Relaxed crystal structures

W3Te4 (R-3), relaxed in r2SCAN+rVV10:
{"group": "R-3", "cell": {"a": 10.297, "c": 11.748}, "sites": [["W", "18f", 0.0145, 0.1561, 0.4032], ["Te", "18f", 0.3298, 0.2972, 0.4132], ["Te", "6c", 0, 0, 0.2087]]}

W3Te3Se (R-3), relaxed in r2SCAN+rVV10:
{"group": "R-3", "cell": {"a": 10.027, "c": 12.011}, "sites": [["W", "18f", 0.0178, 0.161, 0.4045], ["Te", "18f", 0.3405, 0.3019, 0.416], ["Se", "6c", 0, 0, 0.2345]]}

Co2Ge3Te3 (R-3), relaxed in rev-vdW-DF2:
{"group": "R-3", "cell": {"a": 12.365, "c": 15.149}, "sites": [["Co", "6c", 0, 0, 0.2443], ["Co", "18f", 0.1686, 0.3349, 0.0859], ["Ge", "18f", 0.8358, -0.0068, 0.1603], ["Ge", "18f", 0.9506, 0.2181, 0.5503], ["Te", "18f", 0.9341, 0.2134, 0.0649], ["Te", "18f", 0.839, 0.0179, 0.6658]]}

Mo6AsTe6Br (R-3), relaxed in r2SCAN+rVV10:
{"group": "R-3", "cell": {"a": 10.001, "c": 24.202}, "sites": [["Mo", "18f", 0.9859, 0.8418, 0.2029], ["Mo", "18f", 0.0161, 0.162, 0.2972], ["Te", "18f", 0.6641, 0.6931, 0.2095], ["Te", "18f", 0.34, 0.2999, 0.2926], ["As", "6c", 0, 0, 0.1171], ["Br", "6c", 0, 0, 0.384]]}

CoScTe (F-43m), relaxed in rev-vdW-DF2:
{"group": "F-43m", "cell": {"a": 6.022}, "sites": [["Sc", "4a", 0, 0, 0], ["Co", "4c", 0.25, 0.25, 0.25], ["Te", "4b", 0.5, 0.5, 0.5]]}

Co2Si3Te3 (R-3), relaxed in r2SCAN+rVV10:
{"group": "R-3", "cell": {"a": 12.021, "c": 14.798}, "sites": [["Co", "6c", 0, 0, 0.24], ["Co", "18f", 0.171, 0.3352, 0.0896], ["Si", "18f", 0.834, 0.995, 0.1616], ["Si", "18f", 0.9481, 0.2189, 0.5514], ["Te", "18f", 0.9324, 0.2118, 0.0664], ["Te", "18f", 0.8401, 0.021, 0.6656]]}

W3Mo3Te8 (R-3), relaxed in rev-vdW-DF2:
{"group": "R-3", "cell": {"a": 10.273, "c": 23.501}, "sites": [["Mo", "18f", 0.9831, 0.8411, 0.2015], ["W", "18f", 0.0169, 0.1576, 0.2986], ["Te", "18f", 0.6685, 0.7045, 0.2065], ["Te", "18f", 0.3332, 0.2966, 0.2937], ["Te", "6c", 0, 0, 0.1049], ["Te", "6c", 0, 0, 0.3965]]}

W2MoTe4 (P-1), relaxed in r2SCAN+rVV10:
{"group": "P-1", "cell": {"a": 7.1, "b": 7.112, "c": 7.146, "alpha": 92.52, "beta": 92.97, "gamma": 92.28}, "sites": [["Mo", "2i", 0.5834, 0.454, 0.754], ["W", "2i", 0.7528, 0.5809, 0.4564], ["W", "2i", 0.4546, 0.7522, 0.5814], ["Te", "2i", 0.2574, 0.6198, 0.8803], ["Te", "2i", 0.8858, 0.2567, 0.6211], ["Te", "2i", 0.6173, 0.8842, 0.2593], ["Te", "2i", 0.7917, 0.7896, 0.79]]}

Mo3Te3S (R-3), relaxed in rev-vdW-DF2:
{"group": "R-3", "cell": {"a": 9.778, "c": 12.123}, "sites": [["Mo", "18f", 0.0232, 0.1673, 0.403], ["Te", "18f", 0.3509, 0.3046, 0.4185], ["S", "6c", 0, 0, 0.2496]]}

BiMo6Te6I (R-3), relaxed in rev-vdW-DF2:
{"group": "R-3", "cell": {"a": 10.258, "c": 23.636}, "sites": [["Mo", "18f", 0.989, 0.8474, 0.2028], ["Mo", "18f", 0.0103, 0.1563, 0.298], ["Te", "18f", 0.6722, 0.6955, 0.2076], ["Te", "18f", 0.3339, 0.297, 0.2931], ["Bi", "6c", 0, 0, 0.0935], ["I", "6c", 0, 0, 0.3954]]}

Co2Sn3Te3 (R-3), relaxed in r2SCAN+rVV10:
{"group": "R-3", "cell": {"a": 12.868, "c": 15.737}, "sites": [["Co", "6c", 0, 0, 0.2522], ["Co", "18f", 0.1652, 0.3342, 0.0794], ["Sn", "18f", 0.8364, 0.9953, 0.1609], ["Sn", "18f", 0.9492, 0.2177, 0.5517], ["Te", "18f", 0.9387, 0.2164, 0.0617], ["Te", "18f", 0.8376, 0.0115, 0.666]]}

Co2Sn3Te3 (P21/c), relaxed in r2SCAN+rVV10:
{"group": "P2_1/c", "cell": {"a": 9.102, "b": 9.096, "c": 12.858, "beta": 134.9}, "sites": [["Co", "4e", 0.0014, 0.247, 0.2547], ["Co", "4e", 0.4975, 0.7488, 0.7513], ["Sn", "4e", 0.1809, 0.1672, 0.6801], ["Sn", "4e", 0.3347, 0.6804, 0.9998], ["Sn", "4e", 0.3443, 0.0026, 0.1639], ["Te", "4e", 0.0062, 0.001, 0.843], ["Te", "4e", 0.1638, 0.6543, 0.1598], ["Te", "4e", 0.35, 0.1602, 0.505]]}

Co2Sn3Te3 (R32), relaxed in r2SCAN+rVV10:
{"group": "R32", "cell": {"a": 6.344, "c": 15.58}, "sites": [["Co", "6c", 0, 0, 0.243], ["Sn", "9d", 0.6756, 0, 0], ["Te", "9e", 0.3174, 0, 0.5]]}
